Relaxed crystal structures

MoMnCo21B6 (F-43m), relaxed in r2SCAN:
{"group": "F-43m", "cell": {"a": 10.41}, "sites": [["Mo", "4a", 0, 0, 0], ["Mn", "4b", 0.5, 0.5, 0.5], ["Co", "4c", 0.25, 0.25, 0.25], ["Co", "16e", 0.6332, 0.6332, 0.6332], ["Co", "16e", 0.869, 0.869, 0.869], ["Co", "48h", 0.0788, 0.0788, 0.25], ["B", "24g", 0.5261, 0.25, 0.25]]}
